Relaxed structures from a DFT study of S on O's site next to a vacancy of O in HfO2 (P21/c); on the O site with 3 Hf at 2.04 to 2.14 Å

They can include metastable forms, forms that only their symmetry keeps from distorting, and reference structures, such as a clean host or a free molecule. Many lattices were held, and may come from another functional. Learned potentials proposed many of the starting structures, and made any amorphous part.

A supercell with the defect (48 Hf, 94 O and 1 S atoms), relaxed in r2SCAN:
143
Lattice="-4.2489 10.3633 -5.2169 4.2489 10.3633 5.2169 11.0918 -5.1816 -5.2374" pbc="T T T"
Hf 7.508 5.507 -8.961
O 6.061 6.594 -7.915
O 6.656 3.887 -7.747
O 6.661 9.062 -7.738
O 8.497 0.893 -7.065
O 8.433 6.018 -7.067
O 3.355 6.017 -7.031
O 8.476 11.237 -7.031
Hf 5.086 10.154 -6.752
Hf 5.063 4.957 -6.73
Hf 2.207 7.557 -6.354
Hf 7.31 2.391 -6.336
Hf 7.302 7.569 -6.319
O 9.042 3.474 -6.124
O 3.935 8.618 -6.056
O 9.034 8.642 -6.066
O 8.99 -1.697 -6.049
O 3.906 3.443 -6.026
O 10.763 -3.89 -5.356
O 10.847 1.282 -5.363
O 0.707 6.337 -5.365
O 10.838 6.446 -5.354
O 5.736 1.257 -5.349
O 5.736 6.427 -5.328
O 0.638 11.622 -5.321
O 5.73 11.615 -5.343
O 10.895 11.641 -5.344
O 6.228 3.916 -5.123
O 1.19 9.039 -5.135
O 6.228 9.103 -5.118
O 8.049 1.734 -4.453
O 2.939 6.889 -4.413
O 8.052 6.909 -4.442
O 2.939 12.056 -4.415
O 8.045 12.077 -4.431
O -2.377 12.329 -4.313
Hf 9.724 -2.312 -4.156
Hf 9.772 2.814 -4.173
Hf -0.285 7.762 -4.206
Hf 9.767 8 -4.155
Hf 4.646 13.152 -4.151
Hf 9.757 13.168 -4.165
Hf 4.678 2.775 -4.131
Hf 4.646 7.983 -4.137
S -1.38 9.847 -4.095
Hf -0.499 13.182 -4.121
Hf 6.841 0.232 -3.697
Hf 11.984 0.232 -3.716
Hf 1.824 5.329 -3.695
Hf 6.87 5.399 -3.713
Hf 11.979 5.4 -3.715
Hf 1.725 10.562 -3.698
Hf 6.867 10.575 -3.706
Hf 11.997 10.593 -3.721
Hf 6.873 15.756 -3.726
O 8.597 4.321 -3.456
O 8.573 -0.836 -3.427
O 3.52 4.287 -3.412
O 3.466 9.488 -3.428
O 8.587 9.489 -3.426
O 3.473 14.659 -3.428
O 8.604 14.686 -3.44
O 5.314 16.86 -2.752
O 5.298 1.332 -2.72
O 10.41 1.353 -2.748
O 0.248 6.426 -2.715
O 5.301 6.511 -2.722
O 10.41 6.53 -2.748
O 5.3 11.685 -2.727
O 10.425 11.718 -2.741
O 0.219 11.766 -2.682
O 5.786 -1.327 -2.505
O 0.684 3.82 -2.502
O 5.817 3.845 -2.502
O 10.899 3.856 -2.523
O 0.672 8.984 -2.486
O 5.788 9.025 -2.504
O 10.907 9.048 -2.518
O 0.68 14.238 -2.492
O 5.799 14.186 -2.516
O 7.623 0.879 -1.818
O 2.53 6.024 -1.789
O 7.622 6.065 -1.826
O 12.711 6.051 -1.817
O 2.49 11.216 -1.801
O 7.621 11.23 -1.816
O 2.526 16.417 -1.809
O 2.451 0.804 -1.711
Hf 4.24 15.289 -1.558
Hf -0.89 4.969 -1.531
Hf 4.253 4.956 -1.513
Hf 9.327 4.962 -1.542
Hf 4.215 10.144 -1.531
Hf 9.337 10.146 -1.532
Hf -0.879 10.201 -1.52
Hf -0.88 15.358 -1.523
Hf 4.149 -0.308 -1.415
Hf 1.317 2.393 -1.07
Hf 6.425 2.355 -1.09
Hf 11.537 2.378 -1.111
Hf 1.346 7.546 -1.087
Hf 6.442 7.56 -1.089
Hf 11.532 7.56 -1.107
Hf 6.437 12.718 -1.086
Hf 1.334 12.755 -1.09
Hf 1.389 17.935 -1.091
O 3.064 3.422 -0.833
O 8.152 3.461 -0.817
O 13.249 3.454 -0.84
O 3.062 8.627 -0.811
O 8.145 8.666 -0.789
O 3.063 13.812 -0.817
O 4.875 6.438 -0.11
O 9.973 6.434 -0.137
O 4.868 11.604 -0.11
O 5.347 3.923 0.116
O 10.47 3.919 0.092
O 0.206 3.974 0.091
O 0.248 9.125 0.106
O 5.366 9.106 0.121
O 10.458 9.11 0.105
O 5.377 14.241 0.112
O 0.248 14.299 0.113
O 0.186 19.504 0.098
O 2.063 6.93 0.819
O 7.188 6.894 0.798
O 12.272 6.927 0.796
O 2.062 12.089 0.807
O 7.191 12.061 0.824
O 2.134 17.273 0.776
Hf 3.8 7.988 1.092
Hf 8.892 7.993 1.105
Hf 3.796 13.153 1.088
Hf 6.003 5.394 1.517
Hf 6.006 10.567 1.544
O 2.654 4.395 1.778
O 2.619 9.502 1.796
O 2.621 14.677 1.789
O 7.698 9.466 1.873
O 4.459 6.53 2.501
O 4.432 11.685 2.502
O 4.938 9.025 2.735
Hf 3.339 10.141 3.683

A supercell with the defect (96 Hf, 190 O and 1 S atoms), relaxed in r2SCAN:
287
Lattice="11.9564 0 -10.4611 -14.476 -5.1816 -5.2033 -8.4978 10.3633 -10.4339" pbc="T T T"
Hf -10.135 5.394 -24.578
O -6.586 6.515 -23.596
O -11.209 3.845 -23.382
O -9.401 6.042 -22.679
O -4.32 5.988 -22.595
Hf -12.772 4.969 -22.403
Hf -7.679 4.956 -22.419
Hf -5.458 7.584 -21.957
O -8.858 3.449 -21.703
O -6.972 1.273 -20.987
O -1.883 6.445 -20.986
O -7.097 6.469 -21
O -11.634 3.926 -20.763
O -6.583 3.956 -20.787
O -1.426 9.108 -20.773
O -9.819 1.722 -20.071
O -4.639 1.729 -20.102
O -9.837 6.929 -20.062
O 0.411 6.887 -20.072
O -4.896 7.145 -19.986
Hf -2.806 2.58 -19.871
Hf -13.203 2.806 -19.784
Hf -8.106 2.809 -19.809
S -3.899 4.664 -19.762
Hf -3.015 7.999 -19.792
Hf 2.121 7.981 -19.812
Hf -5.864 0.226 -19.363
Hf -10.996 5.403 -19.353
Hf -0.796 5.382 -19.363
Hf -6.1 5.506 -19.39
Hf -16.097 5.395 -19.339
O -14.38 4.313 -19.066
O -9.261 4.333 -19.083
O 0.957 9.501 -19.096
O -2.279 1.243 -18.374
O -7.435 1.356 -18.384
O -12.566 6.519 -18.372
O 2.779 6.512 -18.392
O -7.551 6.589 -18.342
O -2.304 6.583 -18.346
O -6.944 -1.321 -18.165
O -12.07 3.845 -18.15
O -1.844 3.801 -18.15
O -6.957 3.887 -18.176
O -1.841 9.054 -18.162
O -17.18 3.847 -18.139
O 0.01 0.849 -17.459
O -10.25 0.865 -17.452
O -5.12 0.876 -17.477
O -5.179 6.013 -17.491
O -0.033 6.03 -17.461
O 5.097 6.046 -17.472
O -15.36 6.044 -17.442
O -10.271 6.033 -17.442
Hf -8.522 -0.211 -17.183
Hf -3.405 -0.23 -17.188
Hf -18.748 4.964 -17.159
Hf -13.635 4.963 -17.165
Hf -8.551 4.967 -17.16
Hf -3.397 5.016 -17.183
Hf 1.694 4.963 -17.2
Hf -6.304 2.39 -16.762
Hf -1.185 7.574 -16.752
Hf 3.904 7.55 -16.767
Hf -11.433 2.373 -16.735
Hf -1.179 2.36 -16.75
Hf -11.428 7.558 -16.732
Hf -6.31 7.565 -16.744
O -4.586 -1.73 -16.477
O -9.704 3.45 -16.465
O 0.537 3.444 -16.478
O -4.564 3.467 -16.55
O -4.576 8.627 -16.49
O 0.541 8.635 -16.485
O -14.824 3.474 -16.431
O -2.768 -3.928 -15.773
O -12.995 1.258 -15.764
O -7.873 1.261 -15.774
O -2.764 1.257 -15.781
O 2.358 1.254 -15.775
O -12.998 6.436 -15.756
O -7.879 6.431 -15.754
O -2.773 6.438 -15.776
O 2.341 6.434 -15.78
O -7.384 -1.251 -15.552
O -2.273 -1.257 -15.557
O -7.386 3.922 -15.553
O -2.269 3.933 -15.555
O 2.844 3.925 -15.561
O -17.613 3.929 -15.521
O -12.508 3.923 -15.532
O -7.384 9.099 -15.548
O -2.273 9.107 -15.549
O -5.559 1.74 -14.876
O 4.663 1.733 -14.857
O -5.565 6.91 -14.857
O -0.458 6.915 -14.854
O -0.456 -3.457 -14.849
O -5.573 -3.449 -14.847
O -15.795 1.72 -14.835
O -10.681 1.728 -14.841
O -0.455 1.731 -14.845
O -15.795 6.898 -14.807
O -10.686 6.909 -14.837
Hf -8.951 -2.373 -14.571
Hf -3.848 -2.374 -14.579
Hf 1.27 -2.378 -14.58
Hf -19.179 2.799 -14.554
Hf -8.959 2.808 -14.566
Hf -3.833 2.812 -14.596
Hf 1.275 2.809 -14.581
Hf 6.387 2.813 -14.59
Hf -8.963 7.983 -14.567
Hf -3.844 7.993 -14.572
Hf -14.081 2.812 -14.532
Hf -11.847 0.211 -14.138
Hf -6.738 0.226 -14.143
Hf -1.632 0.217 -14.142
Hf 3.495 0.217 -14.144
Hf -16.97 5.392 -14.093
Hf -11.875 5.398 -14.108
Hf -6.742 5.398 -14.137
Hf -1.623 5.399 -14.14
Hf 3.484 5.396 -14.148
O -10.12 -0.866 -13.861
O -5.015 -0.853 -13.871
O 0.094 -0.86 -13.875
O -10.13 4.321 -13.857
O -5.011 4.32 -13.882
O 0.101 4.322 -13.871
O 5.214 4.324 -13.876
O -5.014 9.5 -13.863
O -20.355 4.316 -13.848
O -15.273 4.295 -13.775
O -3.206 -3.844 -13.167
O -13.41 1.317 -13.167
O -8.309 1.338 -13.159
O -3.204 1.346 -13.172
O 1.919 1.338 -13.169
O 7.027 1.341 -13.173
O -8.31 6.517 -13.152
O -3.197 6.52 -13.165
O 1.914 6.516 -13.17
O -13.429 6.517 -13.137
O 2.404 -1.33 -12.952
O 2.411 3.848 -12.951
O -12.924 -1.348 -12.939
O -7.806 -1.327 -12.94
O -2.711 -1.331 -12.945
O -18.037 3.837 -12.907
O -7.813 3.848 -12.94
O -12.939 3.851 -12.927
O -2.705 3.851 -12.948
O -7.818 9.024 -12.935
O 9.339 0.864 -12.255
O -6 -4.32 -12.235
O -11.099 0.847 -12.24
O -16.208 0.87 -12.232
O -5.999 0.871 -12.244
O -0.897 0.868 -12.247
O 4.224 0.852 -12.239
O -11.107 6.043 -12.225
O -5.998 6.044 -12.242
O -0.884 6.052 -12.244
Hf -14.495 -0.256 -11.979
Hf -9.381 -0.222 -11.96
Hf -4.279 -0.211 -11.968
Hf 0.833 -0.199 -11.981
Hf 5.958 -0.219 -11.975
Hf -9.386 4.967 -11.96
Hf -4.275 4.966 -11.972
Hf 0.839 4.968 -11.97
Hf -14.573 4.883 -11.842
Hf -12.266 2.373 -11.556
Hf -7.167 -2.803 -11.527
Hf -2.071 -2.804 -11.534
Hf -17.346 2.384 -11.511
Hf -7.177 2.377 -11.521
Hf -2.065 2.38 -11.533
Hf 3.059 2.379 -11.537
Hf 8.165 2.376 -11.544
Hf -12.302 7.538 -11.513
Hf -7.172 7.556 -11.52
Hf -2.057 7.558 -11.524
O 4.79 -1.758 -11.288
O -5.446 -1.726 -11.255
O -0.362 -1.706 -11.265
O -10.538 3.432 -11.259
O -5.449 3.456 -11.255
O -0.339 3.456 -11.263
O 4.786 3.455 -11.272
O -5.442 8.629 -11.251
O -10.557 -1.733 -11.241
O -10.569 8.632 -11.24
O -3.637 -3.925 -10.553
O -13.771 1.155 -10.567
O -3.636 1.261 -10.554
O 1.478 1.277 -10.563
O 6.597 1.257 -10.565
O -3.63 6.437 -10.554
O -8.738 -3.927 -10.543
O -8.74 1.25 -10.543
O -8.739 6.437 -10.542
O 1.935 -1.209 -10.36
O -13.355 -1.3 -10.315
O -8.245 -1.26 -10.324
O -3.144 -1.249 -10.33
O -13.286 3.863 -10.343
O -8.247 3.926 -10.323
O -3.14 3.927 -10.335
O 1.976 3.929 -10.346
O -8.252 9.105 -10.326
O -11.54 -3.46 -9.613
O -6.434 -3.452 -9.623
O -11.544 1.716 -9.613
O -6.433 1.73 -9.623
O -1.325 1.729 -9.636
O 3.788 1.746 -9.637
O -6.429 6.908 -9.623
Hf -4.708 -2.373 -9.35
Hf 0.364 -2.315 -9.367
Hf -4.712 2.812 -9.354
Hf 0.408 2.797 -9.371
Hf -14.934 -2.388 -9.335
Hf -9.799 -2.397 -9.348
Hf -9.829 2.804 -9.346
Hf -12.656 0.15 -8.897
Hf -7.606 0.216 -8.909
Hf -2.514 0.229 -8.917
Hf 2.619 0.228 -8.926
Hf 7.728 0.214 -8.932
Hf -7.606 5.396 -8.91
Hf -2.494 5.395 -8.923
O 4.378 -0.796 -8.672
O -0.77 4.308 -8.654
O -16.1 -0.863 -8.629
O -10.955 -0.887 -8.62
O -5.879 -0.86 -8.638
O -0.786 -0.836 -8.639
O -11.005 4.315 -8.635
O -5.874 4.326 -8.637
O -9.173 -3.854 -7.927
O -9.173 1.332 -7.929
O -4.072 1.341 -7.937
O 1.045 1.337 -7.944
O 6.167 1.351 -7.948
O -4.05 6.513 -7.94
O -13.787 -1.366 -7.706
O -8.662 -1.346 -7.706
O -3.572 -1.333 -7.716
O 1.547 -1.312 -7.732
O -8.684 3.845 -7.714
O -3.565 3.848 -7.718
O -11.977 -4.326 -7.002
O -6.866 0.861 -7.007
O -1.759 0.867 -7.014
O 3.359 0.859 -7.021
Hf 5.091 -0.206 -6.754
Hf -10.226 -0.224 -6.717
Hf -5.146 -0.222 -6.733
Hf -0.03 -0.211 -6.741
Hf -5.129 4.977 -6.74
Hf -13.147 -2.818 -6.288
Hf -8.033 -2.814 -6.287
Hf -8.033 2.38 -6.298
Hf -2.931 2.374 -6.303
Hf 2.194 2.368 -6.307
O -11.419 -1.735 -6.018
O -6.312 -1.737 -6.019
O -1.198 -1.732 -6.036
O -1.2 3.449 -6.034
O -6.307 3.458 -6.028
O -9.608 -3.926 -5.313
O 0.618 1.243 -5.328
O -4.497 1.256 -5.325
O -9.109 -1.259 -5.093
O -4.003 -1.258 -5.102
O -3.999 3.934 -5.108
O -2.189 1.728 -4.405
Hf -5.568 -2.386 -4.11
Hf -3.36 0.214 -3.691
Hf 1.756 0.21 -3.697
O -6.741 -0.862 -3.415
O -1.632 -0.861 -3.423
O 0.184 1.322 -2.72
O -4.432 -1.331 -2.489
Hf -0.897 -0.223 -1.522
